Relaxed crystal structures

Ra2Ge (Pnma), relaxed in r2SCAN:
{"group": "Pnma", "cell": {"a": 8.785, "b": 5.602, "c": 10.51}, "sites": [["Ra", "4c", 0.019, 0.25, 0.1678], ["Ra", "4c", 0.1428, 0.25, 0.5824], ["Ge", "4c", 0.2478, 0.25, 0.8991]]}
